Relaxed structures from a DFT study of the reaction Cu(dmap)2* → Cu(CH3N(CH3)CH2CH(CH2)O)(dmap)* + H* on Al-terminated θ-CuAl2(001) precovered with 3.8 CH3 per nm²

They can include metastable forms and reference structures, such as a clean host or a free molecule. Learned potentials proposed many of the starting structures, and made any amorphous part.

A slab (Al80C7Cu30H21), relaxed in rev-vdW-DF2 with the first 60 atoms held:
138
Lattice="13.5152 0 0 0 13.5152 0 0 0 22.5" pbc="T T F"
Al 2.275 0.068 6
Al 5.474 0.428 6
Al 13.447 2.275 6
Al 3.131 2.635 6
Al 7.681 2.771 6
Al 10.88 3.131 6
Al 5.338 4.978 6
Al 8.537 5.338 6
Al 13.087 5.474 6
Al 2.771 5.834 6
Al 10.744 7.681 6
Al 0.428 8.041 6
Al 4.978 8.177 6
Al 8.177 8.537 6
Al 2.635 10.384 6
Al 5.834 10.744 6
Al 10.384 10.88 6
Al 0.068 11.24 6
Al 8.041 13.087 6
Al 11.24 13.447 6
Cu 0 0 7.218
Cu 9.461 1.352 7.218
Cu 5.406 2.703 7.218
Cu 1.352 4.055 7.218
Cu 10.812 5.406 7.218
Cu 6.758 6.758 7.218
Cu 2.703 8.109 7.218
Cu 12.164 9.461 7.218
Cu 8.109 10.812 7.218
Cu 4.055 12.164 7.218
Al 3.987 0.924 8.435
Al 7.186 1.284 8.435
Al 11.736 1.419 8.435
Al 1.419 1.779 8.435
Al 9.393 3.627 8.435
Al 12.591 3.987 8.435
Al 3.627 4.122 8.435
Al 6.826 4.482 8.435
Al 1.284 6.33 8.435
Al 4.482 6.69 8.435
Al 9.033 6.826 8.435
Al 12.232 7.186 8.435
Al 6.69 9.033 8.435
Al 9.889 9.393 8.435
Al 0.924 9.529 8.435
Al 4.122 9.889 8.435
Al 12.096 11.736 8.435
Al 1.779 12.096 8.435
Al 6.33 12.232 8.435
Al 9.529 12.591 8.435
Cu 0 0 9.653
Cu 9.461 1.352 9.653
Cu 5.406 2.703 9.653
Cu 1.352 4.055 9.653
Cu 10.812 5.406 9.653
Cu 6.758 6.758 9.653
Cu 2.703 8.109 9.653
Cu 12.164 9.461 9.653
Cu 8.109 10.812 9.653
Cu 4.055 12.164 9.653
Al 2.289 0.131 10.755
Al 5.469 0.407 10.814
Al 7.663 2.768 10.832
Al 10.947 3.107 10.786
Al 5.253 4.985 10.765
Al 8.531 5.334 10.824
Al 13.115 5.475 10.806
Al 10.754 7.705 10.837
Al 0.427 8.01 10.78
Al 4.975 8.236 10.797
Al 8.203 8.553 10.807
Al 8.014 13.066 10.817
Al 11.232 13.362 10.761
Al 0.018 2.259 10.931
Al 3.128 2.692 10.894
Al 2.703 5.829 10.913
Al 2.663 10.372 10.874
Al 5.851 10.786 10.869
Al 10.375 10.818 10.885
Al 0.053 11.243 10.875
Cu 9.423 1.34 12.112
Cu 5.376 2.687 12.122
Cu 10.808 5.429 12.12
Cu 6.763 6.771 12.109
Cu 2.72 8.09 12.139
Cu 8.116 10.811 12.14
Cu 13.509 13.511 12.133
Cu 1.384 4.048 12.22
Cu 12.136 9.483 12.175
Cu 4.109 12.119 12.165
Al 3.756 0.935 12.991
Al 7.081 1.051 13.002
Al 11.694 1.435 13.042
Al 4.461 6.482 12.988
Al 9.098 7.052 13.001
Al 12.473 7.113 13.007
Al 6.481 9.082 12.993
Al 0.937 9.548 13.025
Al 1.798 12.091 13.025
Al 9.756 12.543 12.992
Al 9.335 3.649 13.06
Al 12.55 3.963 13.073
Al 6.811 4.471 13.069
Al 3.603 3.85 13.55
Al 1.549 6.252 13.548
Al 9.946 9.646 13.519
Al 3.869 9.918 13.549
Al 6.286 11.958 13.531
Al 1.176 1.807 13.559
Al 12.365 11.689 13.552
C 0.774 1.795 15.52
C 3.808 3.56 15.521
C 1.688 6.325 15.54
C 9.846 9.74 15.512
C 3.518 9.881 15.52
C 12.738 11.687 15.521
C 6.39 11.872 15.524
H 13.401 1.187 15.749
H 4.225 2.565 15.74
H 8.849 9.383 15.818
H 2.532 9.453 15.757
H 0.205 12.124 15.758
H 7.384 12.239 15.829
H 0.601 2.809 15.912
H 4.513 4.314 15.91
H 2.716 6.277 15.928
H 1.236 7.269 15.885
H 9.99 10.748 15.925
H 12.714 10.664 15.929
H 6.255 10.863 15.94
H 1.113 5.497 15.986
H 10.598 9.071 15.961
H 4.281 9.261 16.019
H 3.567 10.89 15.957
H 11.971 12.276 16.049
H 5.633 12.535 15.973
H 1.63 1.365 16.066
H 2.864 3.668 16.072

A slab (Al80C7Cu30H21), relaxed in rev-vdW-DF2 with the first 60 atoms held:
138
Lattice="13.5152 0 0 0 13.5152 0 0 0 22.5" pbc="T T F"
Al 2.275 0.068 6
Al 5.474 0.428 6
Al 13.447 2.275 6
Al 3.131 2.635 6
Al 7.681 2.771 6
Al 10.88 3.131 6
Al 5.338 4.978 6
Al 8.537 5.338 6
Al 13.087 5.474 6
Al 2.771 5.834 6
Al 10.744 7.681 6
Al 0.428 8.041 6
Al 4.978 8.177 6
Al 8.177 8.537 6
Al 2.635 10.384 6
Al 5.834 10.744 6
Al 10.384 10.88 6
Al 0.068 11.24 6
Al 8.041 13.087 6
Al 11.24 13.447 6
Cu 0 0 7.218
Cu 9.461 1.352 7.218
Cu 5.406 2.703 7.218
Cu 1.352 4.055 7.218
Cu 10.812 5.406 7.218
Cu 6.758 6.758 7.218
Cu 2.703 8.109 7.218
Cu 12.164 9.461 7.218
Cu 8.109 10.812 7.218
Cu 4.055 12.164 7.218
Al 3.987 0.924 8.435
Al 7.186 1.284 8.435
Al 11.736 1.419 8.435
Al 1.419 1.779 8.435
Al 9.393 3.627 8.435
Al 12.591 3.987 8.435
Al 3.627 4.122 8.435
Al 6.826 4.482 8.435
Al 1.284 6.33 8.435
Al 4.482 6.69 8.435
Al 9.033 6.826 8.435
Al 12.232 7.186 8.435
Al 6.69 9.033 8.435
Al 9.889 9.393 8.435
Al 0.924 9.529 8.435
Al 4.122 9.889 8.435
Al 12.096 11.736 8.435
Al 1.779 12.096 8.435
Al 6.33 12.232 8.435
Al 9.529 12.591 8.435
Cu 0 0 9.653
Cu 9.461 1.352 9.653
Cu 5.406 2.703 9.653
Cu 1.352 4.055 9.653
Cu 10.812 5.406 9.653
Cu 6.758 6.758 9.653
Cu 2.703 8.109 9.653
Cu 12.164 9.461 9.653
Cu 8.109 10.812 9.653
Cu 4.055 12.164 9.653
Al 13.38 2.27 10.745
Al 2.282 0.068 10.838
Al 5.482 0.42 10.793
Al 10.835 3.129 10.819
Al 5.375 4.946 10.822
Al 13.098 5.515 10.803
Al 2.827 5.798 10.755
Al 10.727 7.687 10.779
Al 4.991 8.213 10.805
Al 8.201 8.529 10.777
Al 2.622 10.372 10.795
Al 0.09 11.212 10.773
Al 8.014 13.093 10.778
Al 3.15 2.648 10.881
Al 8.524 5.292 10.911
Al 0.432 8.09 10.902
Al 5.857 10.796 10.916
Al 10.369 10.846 10.89
Al 11.229 13.447 10.863
Al 7.678 2.778 10.951
Cu 1.385 4.036 12.109
Cu 10.796 5.367 12.128
Cu 6.756 6.712 12.127
Cu 2.655 8.113 12.137
Cu 12.15 9.443 12.149
Cu 13.497 13.504 12.112
Cu 9.475 1.371 12.166
Cu 5.393 2.711 12.175
Cu 8.105 10.795 12.158
Cu 4.062 12.13 12.152
Al 7.089 0.993 13.017
Al 1.443 1.714 13.041
Al 12.614 3.726 12.954
Al 4.328 6.509 12.96
Al 9.119 7.082 12.991
Al 12.056 11.726 13.018
Al 1.687 11.832 13.001
Al 3.964 0.874 13.094
Al 1.214 6.291 13.051
Al 12.219 7.15 13.076
Al 6.683 8.981 13.078
Al 4.167 9.813 13.061
Al 9.521 12.59 13.058
Al 9.964 3.423 13.476
Al 6.246 4.649 13.474
Al 11.72 1.098 13.558
Al 3.458 3.869 13.556
Al 0.807 9.271 13.56
Al 9.972 9.646 13.56
Al 6.24 11.96 13.572
C 9.718 3.622 15.435
C 6.583 4.659 15.429
C 11.773 0.74 15.53
C 3.178 3.639 15.527
C 0.749 9.081 15.547
C 10.047 9.84 15.549
C 6.196 11.739 15.557
H 9.459 4.653 15.711
H 7.401 5.339 15.7
H 2.193 3.201 15.75
H 6.801 3.662 15.838
H 12.287 13.308 15.76
H 8.961 2.943 15.851
H 10.684 3.38 15.903
H 5.664 5.029 15.908
H 0.474 8.077 15.9
H 5.889 10.739 15.898
H 10.4 10.825 15.892
H 10.764 0.694 15.97
H 12.324 1.55 16.036
H 3.947 2.995 15.981
H 3.228 4.624 16.02
H 10.719 9.072 15.967
H 1.738 9.333 15.965
H 9.042 9.672 15.969
H 0.02 9.8 15.957
H 7.2 11.946 15.966
H 5.501 12.476 15.99

A slab (Al80C7Cu30H21), relaxed in rev-vdW-DF2 with the first 60 atoms held:
138
Lattice="13.5152 0 0 0 13.5152 0 0 0 22.5" pbc="T T F"
Al 2.275 0.068 6
Al 5.474 0.428 6
Al 13.447 2.275 6
Al 3.131 2.635 6
Al 7.681 2.771 6
Al 10.88 3.131 6
Al 5.338 4.978 6
Al 8.537 5.338 6
Al 13.087 5.474 6
Al 2.771 5.834 6
Al 10.744 7.681 6
Al 0.428 8.041 6
Al 4.978 8.177 6
Al 8.177 8.537 6
Al 2.635 10.384 6
Al 5.834 10.744 6
Al 10.384 10.88 6
Al 0.068 11.24 6
Al 8.041 13.087 6
Al 11.24 13.447 6
Cu 0 0 7.218
Cu 9.461 1.352 7.218
Cu 5.406 2.703 7.218
Cu 1.352 4.055 7.218
Cu 10.812 5.406 7.218
Cu 6.758 6.758 7.218
Cu 2.703 8.109 7.218
Cu 12.164 9.461 7.218
Cu 8.109 10.812 7.218
Cu 4.055 12.164 7.218
Al 3.987 0.924 8.435
Al 7.186 1.284 8.435
Al 11.736 1.419 8.435
Al 1.419 1.779 8.435
Al 9.393 3.627 8.435
Al 12.591 3.987 8.435
Al 3.627 4.122 8.435
Al 6.826 4.482 8.435
Al 1.284 6.33 8.435
Al 4.482 6.69 8.435
Al 9.033 6.826 8.435
Al 12.232 7.186 8.435
Al 6.69 9.033 8.435
Al 9.889 9.393 8.435
Al 0.924 9.529 8.435
Al 4.122 9.889 8.435
Al 12.096 11.736 8.435
Al 1.779 12.096 8.435
Al 6.33 12.232 8.435
Al 9.529 12.591 8.435
Cu 0 0 9.653
Cu 9.461 1.352 9.653
Cu 5.406 2.703 9.653
Cu 1.352 4.055 9.653
Cu 10.812 5.406 9.653
Cu 6.758 6.758 9.653
Cu 2.703 8.109 9.653
Cu 12.164 9.461 9.653
Cu 8.109 10.812 9.653
Cu 4.055 12.164 9.653
Al 5.504 0.397 10.76
Al 13.426 2.276 10.792
Al 10.895 3.108 10.799
Al 5.272 4.987 10.772
Al 8.532 5.322 10.819
Al 13.115 5.473 10.846
Al 10.714 7.71 10.788
Al 0.441 8.025 10.834
Al 5.011 8.222 10.801
Al 2.655 10.384 10.817
Al 0.119 11.233 10.762
Al 8.033 13.062 10.791
Al 2.273 0.038 10.881
Al 3.135 2.653 10.88
Al 7.682 2.753 10.857
Al 2.724 5.835 10.888
Al 8.149 8.566 10.875
Al 5.869 10.784 10.899
Al 10.365 10.853 10.888
Al 11.25 13.458 10.885
Cu 0.008 0.004 12.147
Cu 5.408 2.709 12.128
Cu 10.829 5.401 12.114
Cu 6.77 6.777 12.111
Cu 2.699 8.092 12.137
Cu 12.16 9.441 12.119
Cu 4.051 12.128 12.149
Cu 9.473 1.346 12.153
Cu 1.373 4.08 12.171
Cu 8.087 10.767 12.215
Al 3.986 0.902 13.021
Al 7.093 0.996 12.991
Al 1.458 1.776 13.044
Al 12.517 3.753 13.016
Al 4.461 6.474 12.989
Al 9.153 7.032 12.974
Al 12.413 7.127 13.008
Al 1.007 9.757 13.008
Al 4.31 9.778 13.004
Al 12.108 11.723 13.033
Al 9.36 3.644 13.093
Al 6.846 4.487 13.078
Al 9.56 12.568 13.053
Al 11.657 1.171 13.548
Al 3.591 3.866 13.548
Al 1.512 6.267 13.501
Al 6.912 8.884 13.543
Al 1.86 12.337 13.547
Al 10.02 9.616 13.555
Al 6.205 11.926 13.57
C 11.636 0.941 15.534
C 3.625 3.489 15.516
C 1.616 6.349 15.495
C 7.01 8.52 15.51
C 10.281 9.856 15.526
C 1.956 12.53 15.533
C 6.07 11.903 15.564
H 4.162 2.553 15.737
H 7.588 7.609 15.729
H 1.213 7.323 15.817
H 11.327 10.113 15.758
H 12.615 1.241 15.944
H 2.613 3.41 15.941
H 0.991 5.56 15.942
H 2.635 6.249 15.895
H 5.983 8.367 15.883
H 9.637 10.65 15.937
H 2.561 11.706 15.947
H 5.514 12.801 15.882
H 11.427 13.429 15.869
H 2.393 13.48 15.876
H 10.872 1.604 15.971
H 4.147 4.306 16.04
H 5.557 11.021 15.972
H 7.075 11.957 16.014
H 0.941 12.449 15.957
H 10.037 8.919 16.052
H 7.452 9.354 16.072

A slab (Al80C7Cu30H21), relaxed in rev-vdW-DF2 with the first 60 atoms held:
138
Lattice="13.5152 0 0 0 13.5152 0 0 0 22.5" pbc="T T F"
Al 2.275 0.068 6
Al 5.474 0.428 6
Al 13.447 2.275 6
Al 3.131 2.635 6
Al 7.681 2.771 6
Al 10.88 3.131 6
Al 5.338 4.978 6
Al 8.537 5.338 6
Al 13.087 5.474 6
Al 2.771 5.834 6
Al 10.744 7.681 6
Al 0.428 8.041 6
Al 4.978 8.177 6
Al 8.177 8.537 6
Al 2.635 10.384 6
Al 5.834 10.744 6
Al 10.384 10.88 6
Al 0.068 11.24 6
Al 8.041 13.087 6
Al 11.24 13.447 6
Cu 0 0 7.218
Cu 9.461 1.352 7.218
Cu 5.406 2.703 7.218
Cu 1.352 4.055 7.218
Cu 10.812 5.406 7.218
Cu 6.758 6.758 7.218
Cu 2.703 8.109 7.218
Cu 12.164 9.461 7.218
Cu 8.109 10.812 7.218
Cu 4.055 12.164 7.218
Al 3.987 0.924 8.435
Al 7.186 1.284 8.435
Al 11.736 1.419 8.435
Al 1.419 1.779 8.435
Al 9.393 3.627 8.435
Al 12.591 3.987 8.435
Al 3.627 4.122 8.435
Al 6.826 4.482 8.435
Al 1.284 6.33 8.435
Al 4.482 6.69 8.435
Al 9.033 6.826 8.435
Al 12.232 7.186 8.435
Al 6.69 9.033 8.435
Al 9.889 9.393 8.435
Al 0.924 9.529 8.435
Al 4.122 9.889 8.435
Al 12.096 11.736 8.435
Al 1.779 12.096 8.435
Al 6.33 12.232 8.435
Al 9.529 12.591 8.435
Cu 0 0 9.653
Cu 9.461 1.352 9.653
Cu 5.406 2.703 9.653
Cu 1.352 4.055 9.653
Cu 10.812 5.406 9.653
Cu 6.758 6.758 9.653
Cu 2.703 8.109 9.653
Cu 12.164 9.461 9.653
Cu 8.109 10.812 9.653
Cu 4.055 12.164 9.653
Al 5.247 4.982 10.744
Al 5.518 0.414 10.845
Al 13.429 2.28 10.785
Al 7.673 2.726 10.844
Al 10.905 3.107 10.772
Al 8.538 5.306 10.814
Al 13.108 5.47 10.846
Al 10.769 7.692 10.821
Al 0.44 8.027 10.841
Al 4.979 8.216 10.806
Al 8.239 8.54 10.757
Al 2.623 10.401 10.774
Al 0.101 11.238 10.77
Al 2.269 0.043 10.884
Al 3.134 2.661 10.878
Al 2.706 5.835 10.879
Al 5.852 10.794 10.851
Al 10.383 10.859 10.874
Al 8.009 13.096 10.856
Al 11.251 13.471 10.889
Cu 0.003 0.004 12.149
Cu 5.416 2.703 12.136
Cu 10.83 5.432 12.117
Cu 6.764 6.756 12.091
Cu 2.682 8.071 12.129
Cu 12.169 9.438 12.134
Cu 9.458 1.346 12.157
Cu 1.361 4.088 12.169
Cu 8.11 10.807 12.151
Cu 4.063 12.159 12.16
Al 3.906 0.95 13.001
Al 12.502 3.749 13.011
Al 6.859 4.535 13.024
Al 4.438 6.434 12.975
Al 9.114 7.079 12.992
Al 12.441 7.12 13.025
Al 6.66 8.971 13.034
Al 1.025 9.777 12.998
Al 9.625 12.554 13.017
Al 1.397 1.802 13.067
Al 9.435 3.684 13.062
Al 4.092 9.818 13.058
Al 12.143 11.704 13.063
Al 7.379 1.862 13.5
Al 1.505 6.259 13.514
Al 9.995 9.648 13.539
Al 6.136 11.636 13.516
Al 11.663 1.173 13.551
Al 3.564 3.845 13.553
Al 1.856 12.352 13.557
C 11.586 0.947 15.536
C 7.239 1.595 15.463
C 3.627 3.493 15.525
C 1.646 6.362 15.505
C 10.034 9.812 15.531
C 6.294 11.892 15.479
C 1.95 12.568 15.542
H 6.291 1.135 15.772
H 4.109 2.529 15.753
H 1.279 7.354 15.818
H 7.258 12.322 15.782
H 2.315 0.036 15.875
H 8.067 0.987 15.856
H 7.296 2.591 15.93
H 2.664 6.232 15.897
H 10.742 9.075 15.947
H 9.034 9.58 15.934
H 10.325 10.808 15.896
H 6.211 10.894 15.94
H 5.486 12.518 15.885
H 11.323 13.447 15.87
H 12.567 1.204 15.97
H 10.843 1.646 15.954
H 2.62 3.485 15.97
H 4.208 4.284 16.027
H 0.997 5.601 15.969
H 2.616 11.796 15.961
H 0.947 12.413 15.974

A slab (Al80C7Cu30H21), relaxed in rev-vdW-DF2 with the first 60 atoms held:
138
Lattice="13.5152 0 0 0 13.5152 0 0 0 25" pbc="T T F"
Al 2.275 0.068 6
Al 5.474 0.428 6
Al 13.447 2.275 6
Al 3.131 2.635 6
Al 7.681 2.771 6
Al 10.88 3.131 6
Al 5.338 4.978 6
Al 8.537 5.338 6
Al 13.087 5.474 6
Al 2.771 5.834 6
Al 10.744 7.681 6
Al 0.428 8.041 6
Al 4.978 8.177 6
Al 8.177 8.537 6
Al 2.635 10.384 6
Al 5.834 10.744 6
Al 10.384 10.88 6
Al 0.068 11.24 6
Al 8.041 13.087 6
Al 11.24 13.447 6
Cu 0 0 7.218
Cu 9.461 1.352 7.218
Cu 5.406 2.703 7.218
Cu 1.352 4.055 7.218
Cu 10.812 5.406 7.218
Cu 6.758 6.758 7.218
Cu 2.703 8.109 7.218
Cu 12.164 9.461 7.218
Cu 8.109 10.812 7.218
Cu 4.055 12.164 7.218
Al 3.987 0.924 8.435
Al 7.186 1.284 8.435
Al 11.736 1.419 8.435
Al 1.419 1.779 8.435
Al 9.393 3.627 8.435
Al 12.591 3.987 8.435
Al 3.627 4.122 8.435
Al 6.826 4.482 8.435
Al 1.284 6.33 8.435
Al 4.482 6.69 8.435
Al 9.033 6.826 8.435
Al 12.232 7.186 8.435
Al 6.69 9.033 8.435
Al 9.889 9.393 8.435
Al 0.924 9.529 8.435
Al 4.122 9.889 8.435
Al 12.096 11.736 8.435
Al 1.779 12.096 8.435
Al 6.33 12.232 8.435
Al 9.529 12.591 8.435
Cu 0 0 9.653
Cu 9.461 1.352 9.653
Cu 5.406 2.703 9.653
Cu 1.352 4.055 9.653
Cu 10.812 5.406 9.653
Cu 6.758 6.758 9.653
Cu 2.703 8.109 9.653
Cu 12.164 9.461 9.653
Cu 8.109 10.812 9.653
Cu 4.055 12.164 9.653
Al 5.481 0.405 10.794
Al 13.459 2.252 10.801
Al 7.682 2.739 10.835
Al 10.911 3.081 10.765
Al 5.345 4.961 10.813
Al 8.527 5.294 10.815
Al 13.097 5.497 10.778
Al 2.811 5.815 10.776
Al 10.721 7.704 10.787
Al 0.43 8.077 10.842
Al 4.991 8.222 10.774
Al 8.191 8.545 10.805
Al 10.382 10.935 10.774
Al 8.055 13.055 10.839
Al 2.267 0.083 10.904
Al 3.124 2.56 10.874
Al 2.576 10.415 10.851
Al 5.838 10.8 10.889
Al 0.068 11.256 10.905
Al 11.238 13.475 10.858
Cu 5.395 2.659 12.127
Cu 1.354 3.975 12.104
Cu 10.768 5.377 12.1
Cu 6.784 6.724 12.111
Cu 2.647 8.1 12.134
Cu 8.072 10.84 12.149
Cu 4.051 12.172 12.144
Cu 13.465 0.026 12.154
Cu 9.472 1.275 12.162
Cu 12.208 9.451 12.152
Al 12.44 3.792 12.933
Al 7.148 1.008 12.969
Al 3.662 4.222 13.043
Al 1.236 6.212 13.017
Al 12.217 7.082 13.018
Al 6.652 8.984 13.049
Al 4.169 9.805 13.015
Al 11.82 11.763 12.994
Al 9.362 3.572 13.093
Al 6.879 4.434 13.091
Al 4.506 6.71 13.084
Al 9.078 6.936 13.055
Al 9.897 9.446 13.096
Al 1.764 12.128 13.139
Al 4.467 0.74 13.443
Al 0.863 1.923 13.456
Al 11.565 1.145 13.555
Al 0.719 8.874 13.576
Al 6.207 11.914 13.567
Al 9.245 12.583 13.567
C 1.631 11.945 15.108
C 4.4 1.083 15.409
C 1.211 2.176 15.4
H 2.291 11.185 15.547
C 5.879 11.484 15.505
H 0.603 11.771 15.457
H 1.951 12.926 15.493
C 11.462 1.163 15.556
H 4.305 2.162 15.6
H 2.243 2.484 15.606
C 0.743 8.884 15.571
C 9.063 12.39 15.554
H 0.551 2.995 15.725
H 4.797 11.397 15.696
H 5.372 0.764 15.816
H 6.352 10.539 15.812
H 8.567 11.435 15.78
H 10.414 1.189 15.886
H 11.958 2.07 15.93
H 0.401 7.897 15.917
H 11.949 0.294 16.023
H 3.615 0.554 15.964
H 0.979 1.29 16.008
H 1.753 9.051 15.973
H 0.071 9.643 15.995
H 10.068 12.362 15.996
H 8.495 13.194 16.046
H 6.27 12.28 16.156
